Relaxed structures: amorphous Sn49Al40In11 oxide

A learned potential made each cell by melting and quenching, and DFT then relaxed it at 0 K.

A cell of the glass, with its volume free (Al14In4O63Sn18), relaxed in r2SCAN+rVV10:
99
Lattice="10.602 0 0 0 10.602 0 0 0 10.602" pbc="T T T"
O 0.229 8.9 0.033
O 7.561 7.987 0.092
Al 4.281 0.447 0.487
O 2.678 6.403 0.487
O 0.488 4.684 0.553
In 6.599 3.119 0.717
Sn 4.004 7.833 0.778
O 8.576 0.103 0.997
Al 9.665 1.48 1.029
O 2.63 0.94 1.158
O 8.649 2.883 1.177
O 5.455 6.633 1.346
In 9.216 8.519 1.353
In 1.579 9.768 1.42
O 5.504 1.492 1.538
Sn 9.283 4.772 1.503
O 7.363 5.227 1.529
Al 1.897 5.293 1.538
O 4.978 9.624 1.639
Sn 6.799 10.414 1.862
O 2.698 3.828 2.143
O 9.692 6.659 2.209
O 0.312 1.785 2.311
Al 2.174 2.176 2.357
O 2.805 8.407 2.396
O 5.761 3.862 2.723
O 10.57 9.505 2.717
O 7.787 8.946 2.842
Sn 6.026 5.832 3.125
O 1.349 5.752 3.293
O 7.133 1.096 3.388
O 9.8 4.183 3.42
O 3.426 1.401 3.503
Sn 5.273 2.186 3.556
O 4.003 5.998 3.716
O 5.814 7.692 3.877
Sn 10.087 6.152 4.104
Sn 10.289 2.35 4.168
O 7.851 5.778 4.234
In 3.786 8.1 4.173
O 1.577 2.919 4.331
Sn 2.706 4.668 4.383
Al 7.157 8.63 4.437
Al 10.435 9.625 4.448
O 0.719 0.513 4.823
O 0.368 7.967 4.967
O 4.103 3.44 5.111
O 8.8 10.042 5.138
Al 7.441 0.921 5.176
O 6.288 9.986 5.238
Sn 2.565 1.201 5.344
O 3.524 10.037 5.325
O 8.854 2.129 5.432
O 6.114 2.157 5.353
O 7.869 7.774 5.847
O 5.738 5.426 6.067
O 9.863 5.844 6.119
Al 5.598 3.621 6.239
O 2.033 5.552 6.174
O 4.436 7.911 6.225
Sn 7.784 5.764 6.295
Al 4.982 9.597 6.408
O 2.089 2.311 6.865
O 7.497 3.862 6.9
Sn 0.781 7.261 6.893
Sn 8.217 9.39 7.018
O 7.337 0.81 7.098
O 10.112 8.693 7.548
Sn 5.13 6.739 7.622
O 10.015 1.005 7.726
Sn 8.586 2.419 7.724
O 5.013 2.913 7.727
O 6.308 8.969 7.681
O 2.33 8.135 7.789
O 4.281 10.528 7.774
Al 2.251 4.993 7.875
O 7.053 6.359 8.21
O 3.92 5.301 8.265
O 10.2 3.494 8.499
O 0.842 5.92 8.466
O 1.607 0.07 8.57
Sn 5.756 1.208 8.565
Sn 1.11 2.038 8.57
Al 2.937 9.569 8.56
O 8.316 9.756 8.997
O 2.342 3.619 9.068
Sn 10.313 10.064 9.117
Al 4.231 3.643 9.186
O 7.353 2.228 9.357
Al 10.4 4.965 9.493
Al 6.679 8.957 9.466
O 5.232 7.617 9.558
O 4.353 1.919 9.91
O 5.588 4.451 10.113
O 8.83 5.416 10.107
O 5.905 10.437 10.085
O 0.084 1.234 10.244
O 3.28 9.484 10.32
Sn 6.796 6.134 10.351

A cell of the glass, with its volume free (Al14In4O61Sn17), relaxed in r2SCAN+rVV10:
96
Lattice="10.3426 0 0 0 10.3426 0 0 0 10.3426" pbc="T T T"
O 9.708 0.69 0.102
Sn 4.214 3.658 0.054
O 4.676 5.61 0.055
O 10.034 8.329 0.075
In 2.442 8.746 0.143
O 6.012 2.893 0.379
Sn 7.835 3.857 0.499
O 1.782 6.71 0.545
Al 1.691 1.574 0.719
O 3.374 2.007 1.009
Al 6.454 1.141 1.105
O 2.822 4.486 1.242
O 6.253 7.388 1.23
O 1.776 10.277 1.387
O 5.005 0.043 1.472
O 8.03 2.139 1.523
Al 3.503 6.156 1.487
Sn 10.185 6.908 1.478
O 3.744 7.948 1.575
O 7.596 9.976 1.621
Al 9.491 1.253 1.804
O 0.579 2.307 1.855
Al 5.275 8.721 1.96
O 7.656 4.798 2.238
Al 4.109 1.311 2.526
O 8.47 7.41 2.541
O 10.296 5.241 2.616
Al 6.755 6.321 2.613
O 4.983 5.72 2.69
O 5.768 1.899 2.843
In 1.534 3.919 2.775
O 0.986 7.925 2.853
O 9.753 10.314 3.019
Sn 1.372 9.9 3.397
O 2.505 5.873 3.465
Sn 8.056 9.155 3.455
O 3.274 2.849 3.62
O 5.946 8.657 3.632
O 3.417 0.043 3.665
O 8.997 2.788 3.987
Sn 9.022 4.964 4.124
Sn 7.036 2.429 4.268
Sn 4.115 4.949 4.28
O 7.25 6.106 4.329
Al 1.302 6.957 4.412
O 7.387 0.457 4.462
O 1.234 1.292 4.563
O 5.766 3.897 4.902
O 0.694 4.026 4.907
O 9.958 6.554 4.965
O 1.275 8.726 5.056
Al 2.641 2.251 5.231
In 4.717 9.6 5.169
Al 0.005 2.384 5.308
O 8.591 8.877 5.475
O 4.905 6.245 5.74
O 3.357 3.952 5.919
O 8.16 4.272 5.868
Al 6.609 5.513 5.886
O 2.016 6.311 6.018
O 3.921 1.353 6.162
O 6.694 1.94 6.315
Al 9.077 7.375 6.259
Sn 7.846 0.213 6.451
O 3.486 8.641 6.548
O 9.365 1.634 6.557
Al 1.569 4.517 6.608
O 1.483 2.619 6.703
Sn 5.107 3.031 6.822
O 6.059 9.656 6.824
O 7.746 6.506 6.975
Sn 1.449 8.742 7.01
Sn 3.653 6.676 7.296
O 6.144 4.586 7.447
O 0.008 4.899 7.616
O 10.216 7.64 7.566
O 1.108 0.105 7.868
Sn 8.303 4.723 7.879
In 2.778 1.315 8.089
O 2.52 5.138 8.189
O 8.754 10.171 8.191
Sn 9.972 1.476 8.547
O 4.186 2.761 8.584
O 4.952 7.403 8.632
O 2.2 7.724 8.591
Sn 5.529 9.396 8.739
O 8.656 3.062 9.045
Sn 0.869 6.157 9.027
O 3.682 10.037 9.181
O 7.091 8.164 9.315
O 1.352 2.151 9.445
O 7.316 5.364 9.615
O 6.666 0.417 9.727
Al 6.1 6.668 9.889
Sn 8.4 9.445 10.1
O 9.81 5.509 10.314

A cell of the glass, with its volume free (Al14In4O61Sn17), relaxed in r2SCAN+rVV10:
96
Lattice="10.3827 0 0 0 10.3827 0 0 0 10.3827" pbc="T T T"
O 7.535 2.856 0.156
O 4.298 5.31 0.155
Sn 2.302 5.783 0.333
Al 5.414 6.9 0.273
O 8.76 10.247 0.353
O 3.015 2.135 0.495
Al 8.759 5.623 0.549
O 6.511 8.383 0.551
O 5.622 0.672 0.843
Al 8.24 8.564 0.77
O 6.839 5.567 0.874
O 0.209 2.552 1.1
O 0.168 5.83 1.274
O 3.432 9.897 1.325
Al 0.365 0.738 1.595
In 7.476 1.438 1.605
O 2.284 7.314 1.574
O 5.458 3.306 1.795
O 2.084 4.383 1.821
O 0.93 9.408 1.818
O 4.754 7.418 1.949
Al 0.265 4.107 2.032
O 8.835 4.481 1.973
Sn 5.326 9.392 1.967
In 3.408 2.927 2.375
O 9.019 8.183 2.434
Sn 0.574 7.476 2.61
O 7.1 10.038 2.619
Sn 7.022 4.432 2.751
O 9.481 0.903 2.872
O 1.748 1.156 2.889
Al 2.487 9.833 2.897
O 7.443 2.616 3.415
Al 4.891 6.864 3.569
O 0.423 3.534 3.72
O 5.447 5.177 3.677
O 4.154 10.118 3.706
Sn 8.551 9.717 3.891
O 6.285 7.815 4.011
O 1.766 8.572 4.015
O 4.321 2.594 4.175
O 0.593 6.302 4.336
Sn 0.501 1.638 4.493
O 8.117 5.368 4.528
O 3.663 6.543 4.718
Al 4.078 1.033 4.914
Al 7.63 2.29 5.132
Sn 9.948 4.717 5.133
O 10.173 10.264 5.123
O 7.458 0.535 5.193
Sn 4.58 4.362 5.338
O 8.703 8.354 5.339
O 2.319 1.05 5.439
O 2.514 4.176 5.381
Sn 7.242 7.034 5.518
O 9.342 2.719 5.585
Sn 2.066 7.293 5.61
O 6.317 3.156 5.904
O 5.798 5.84 6.364
Al 9.948 9.144 6.505
O 4.738 0.974 6.616
O 3.138 8.781 6.706
O 0.391 7.602 6.796
O 6.022 8.375 6.845
O 0.342 4.894 6.997
In 6.762 10.248 7.04
O 8.288 6.281 7.209
Sn 2.643 0.332 7.312
O 4.319 3.812 7.288
Sn 2.332 4.22 7.347
O 2.92 6.231 7.258
Al 5.657 2.572 7.537
O 0.714 10.1 7.624
O 8.655 9.464 7.75
Al 6.786 5.619 7.835
Sn 4.419 7.52 7.791
O 7.294 1.68 7.921
O 2.059 2.228 7.937
Sn 10.025 6.39 8.361
O 6.731 4.014 8.452
O 9.806 2.231 8.82
Al 8.262 3.09 8.947
O 5.912 6.592 8.921
Sn 9.652 0.267 8.972
O 3.43 10.3 9.074
O 4.973 2.275 9.21
O 1.73 4.411 9.317
O 9.1 4.779 9.369
O 1.234 7.097 9.43
O 3.908 7.736 9.729
Sn 1.327 2.484 9.805
O 8.891 7.264 10.118
O 0.92 0.452 10.197
Al 4.214 1.001 10.239
Sn 5.679 3.835 10.293
In 2.207 8.886 10.314

A cell of the glass, with its volume free (Al14In4O61Sn17), relaxed in r2SCAN+rVV10:
96
Lattice="10.463 0 0 0 10.463 0 0 0 10.463" pbc="T T T"
O 1.959 2.845 0.134
Al 1.644 6.969 0.333
O 9.254 4.293 0.374
O 8.298 8.085 0.493
O 7.453 2.016 0.661
O 6.614 5.891 0.716
Sn 8.719 6.161 0.722
O 3.815 10.028 0.66
Al 0.672 1.859 0.8
O 1.07 0.163 0.963
In 5.264 1.197 0.996
Sn 3.168 4.127 1.184
O 0.153 6.706 1.329
Al 8.632 3.068 1.512
Al 7.223 9.235 1.481
O 2.57 7.438 1.762
Sn 2.398 9.464 1.906
O 10.178 2.415 2.125
O 3.838 2.276 2.181
O 8.723 9.828 2.27
O 6.236 0.121 2.432
O 4.601 5.228 2.385
Al 6.274 6.311 2.458
O 6.187 8.093 2.513
O 1.879 4.619 2.629
O 8.165 6.355 2.674
O 7.842 3.714 2.974
Sn 1.025 6.499 3.216
O 1.063 8.749 3.263
O 3.637 9.693 3.487
In 0.802 3.083 3.832
Sn 9.616 9.243 3.831
O 1.734 1.133 4.115
Sn 6.036 9.423 4.1
Sn 3.752 1.421 4.209
O 10.362 5.034 4.158
O 6.294 5.78 4.233
O 5.447 2.754 4.33
Sn 4.605 4.577 4.279
Sn 7.469 2.565 4.54
Sn 8.387 5.475 4.452
O 7.591 0.679 4.735
O 2.396 6.715 4.727
O 9.945 7.426 4.651
Al 3.107 8.401 4.676
O 2.973 3.391 4.839
O 9.495 2.693 4.957
O 7.748 8.783 5.017
O 4.82 8.051 5.133
O 5.116 0.296 5.33
O 10.146 10.295 5.453
O 7.51 4.058 5.893
O 2.227 9.282 5.86
Al 1.374 0.471 5.994
O 4.204 5.377 6.025
O 3.111 1.183 6.343
O 8.454 6.283 6.355
Al 9.811 7.419 6.45
Sn 8.281 10.286 6.419
O 1.072 2.254 6.54
Al 2.379 5.983 6.521
Al 9.897 2.73 6.645
Al 2.753 2.988 6.64
Sn 5.265 6.921 6.767
O 0.927 7.019 7.085
Sn 4.794 0.753 7.422
O 8.986 1.465 7.406
O 4.448 2.887 7.381
O 2.078 4.463 7.4
O 3.397 7.127 7.464
O 9.12 8.72 7.485
O 6.361 8.265 7.642
O 6.767 0.463 7.703
O 9.742 4.074 7.786
Sn 7.909 4.94 7.787
Sn 2.182 8.65 7.796
O 1.144 10.353 7.819
O 5.935 5.563 8.243
O 3.961 9.633 8.378
O 7.073 3.325 8.686
Al 5.276 3.286 8.866
O 8.52 6.404 9.074
Sn 7.736 8.404 9.057
Sn 8.025 1.601 9.219
In 0.824 4.067 9.203
O 5.136 1.611 9.445
In 0.167 10.132 9.581
O 8.61 10.178 9.564
O 1.398 8.32 9.684
O 10.092 1.891 9.819
Al 4.624 9.006 9.941
Al 5.349 5.902 9.965
O 4.396 7.309 10.02
O 4.599 4.285 10.166
O 2.068 5.391 10.252
O 6.291 9.424 10.331

A cell of the glass, with its volume free (Al15In3O63Sn18), relaxed in r2SCAN+rVV10:
99
Lattice="10.5293 0 0 0 10.5293 0 0 0 10.5293" pbc="T T T"
Sn 6.617 2.48 0.026
O 4.877 3.565 0.157
Sn 9.602 0.319 0.351
O 1.007 5.841 0.403
Sn 8.834 5.484 0.675
O 0.231 9.269 0.899
O 5.208 9.625 0.931
O 2.649 2.629 1.021
O 7.337 4.11 1.068
Al 0.333 7.476 1.074
In 1.286 4.018 1.5
Al 3.65 8.986 1.495
O 5.811 1.587 1.627
O 8.173 0.467 1.818
O 2.682 10.383 1.929
O 9.833 4.379 2.043
O 5.759 5.895 1.978
O 9.333 6.984 1.997
O 0.038 1.113 2.095
Sn 6.412 10.29 2.45
In 3.738 1.634 2.525
O 1.4 7.826 2.501
O 4.033 7.89 2.804
Sn 0.93 9.879 2.767
Sn 6.433 4.208 2.916
O 6.869 8.314 2.906
O 2.396 4.798 3.076
Al 8.56 7.881 3.301
Al 5.542 7.116 3.398
Sn 9 1.384 3.488
O 4.863 3.27 3.468
O 9.616 9.324 3.487
O 4.812 0.127 3.642
Sn 2.574 6.673 3.582
O 7.932 3.085 3.701
O 7.605 5.611 3.902
O 10.526 2.891 4.013
Sn 9.437 4.518 4.147
O 2.682 2.424 4.213
O 4.427 5.761 4.198
O 7.33 0.351 4.277
Al 3.509 4.004 4.368
O 1.773 10.414 4.518
O 0.358 5.838 4.605
O 8.606 7.569 5.073
O 9.813 0.885 5.258
Sn 1.157 1.79 5.297
O 5.769 7.426 5.302
Sn 5.594 0.594 5.451
O 2.617 7.273 5.49
In 9.21 9.484 5.658
O 4.875 2.267 6.046
O 3.19 4.676 6.02
Al 4.378 6.093 6.023
Sn 7.354 6.254 5.974
O 0.54 8.582 6.063
O 8.739 4.709 6.223
O 4.313 9.664 6.197
Sn 2.335 9.456 6.287
Sn 0.739 6.646 6.362
O 5.846 4.957 6.452
O 1.085 3.159 6.763
O 6.71 10.065 6.806
O 1.691 0.734 7.019
Al 5.536 8.529 7.082
O 7.195 2.342 7.191
Al 5.579 3.334 7.291
O 4.322 7.148 7.416
Al 2.457 4.03 7.563
O 7.067 7.487 7.564
O 9.797 6.661 7.743
O 9.15 9.629 7.703
O 9.619 1.925 7.836
Sn 8.589 3.634 7.959
O 1.609 5.655 7.96
Sn 7.872 0.622 8.195
Al 0.835 1.846 8.207
O 2.326 8.854 8.228
O 4.047 3.435 8.262
Sn 8.514 8.004 8.839
O 5.088 8.972 8.813
O 6.754 4.026 8.951
Al 3.704 7.782 8.986
O 1.779 3.095 9.111
O 6.102 1.032 9.245
Al 0.311 5.907 9.179
O 9.618 4.584 9.476
O 0.671 0.565 9.567
Al 2.119 10.041 9.616
O 3.473 0.76 9.715
Al 4.997 10.348 9.83
Al 3.378 2.673 9.858
O 8.124 9.703 9.929
O 8.477 1.86 10.026
O 4.087 6.402 10.018
O 9.942 7.264 10.049
O 7.432 6.533 10.183
Sn 5.684 5.452 10.424
O 2.87 8.646 10.498

A cell of the glass, with its volume free (Al14In4O63Sn18), relaxed in r2SCAN+rVV10:
99
Lattice="10.6369 0 0 0 10.6369 0 0 0 10.6369" pbc="T T T"
O 7.825 2.023 0.088
O 7.748 4.619 0.055
O 0.202 5.452 0.256
Al 0.607 1.98 0.366
O 9.197 9.902 0.545
O 1.898 3.173 0.733
Al 2.032 9.998 0.654
O 4.691 3.093 0.814
Al 6.587 6.888 0.796
Al 7.862 0.439 0.917
O 2.715 6.517 0.952
O 5.473 8.272 1.06
Al 8.32 3.471 1.242
O 10.016 2.865 1.292
O 8.39 7.013 1.252
O 6.163 0.327 1.421
O 0.989 8.696 1.41
In 4.356 5.058 1.479
O 3.588 10.112 1.452
O 0.902 0.72 1.66
Sn 0.423 4.369 2.161
O 6.042 6.022 2.328
Al 4.487 8.892 2.362
Sn 10.21 9.883 2.419
In 5.302 1.911 2.504
O 9.085 4.829 2.536
O 8.667 0.578 2.551
O 7.344 2.985 2.646
Al 2.131 6.754 2.607
Al 9.181 6.641 2.833
O 0.455 6.317 2.868
O 2.799 5.13 2.998
Al 1.629 1.445 3.162
O 3.251 7.901 3.331
O 3.329 1.793 3.361
O 5.033 3.8 3.489
O 9.559 8.364 3.48
O 1.175 3.125 3.624
Al 8.02 1.753 3.77
O 5.428 9.011 3.833
Sn 6.693 5.022 3.93
O 1.053 10.592 3.908
O 6.383 1.196 4.2
O 8.019 6.644 4.297
Sn 3.221 3.656 4.351
O 9.303 1.769 4.893
Sn 4.483 7.525 4.98
O 5.245 5.787 5.145
O 7.504 3.855 5.3
Sn 6.04 10.294 5.344
Sn 8.994 8.1 5.493
O 8.034 9.958 5.491
In 1.886 9.754 5.551
O 3.965 10.477 5.636
O 10.192 6.504 5.824
O 2.668 4.971 5.917
O 10.513 9.389 6.002
O 3.637 2.688 6.141
O 2.748 7.86 6.109
O 5.786 8.439 6.217
Sn 9.515 0.543 6.378
Sn 1.144 5.999 6.722
O 0.426 1.679 6.962
O 6.037 0.854 7.098
Sn 7.623 4.181 7.194
Sn 4.021 0.967 7.309
Al 2.718 3.691 7.331
O 8.238 8.252 7.48
O 8.51 2.24 7.638
O 1.005 4.184 7.586
O 2.304 10.234 7.638
O 6.67 5.784 7.838
Al 10.257 3.106 7.999
Sn 6.309 7.749 8.009
O 4.482 6.769 8.105
Sn 3.157 8.302 8.17
O 2.548 2.09 8.26
O 9.251 4.674 8.284
O 6.144 3.472 8.391
O 1.74 6.843 8.417
O 10.036 10.45 8.372
Al 1.033 0.84 8.485
O 4.892 9.272 8.574
O 3.652 4.247 8.799
Al 5.199 5.174 8.835
Sn 6.903 1.688 8.917
Sn 8.862 9.14 9.306
O 4.764 1.238 9.376
O 0.062 2.189 9.39
O 10.082 7.55 9.525
O 7.238 10.414 9.592
O 7.34 7.62 9.782
O 2.395 8.768 9.974
O 1.869 0.71 10.142
Sn 3.354 2.618 10.084
Sn 8.997 5.934 10.097
Sn 1.238 7.154 10.433
O 5.418 5.815 10.459
In 5.175 9.998 10.5
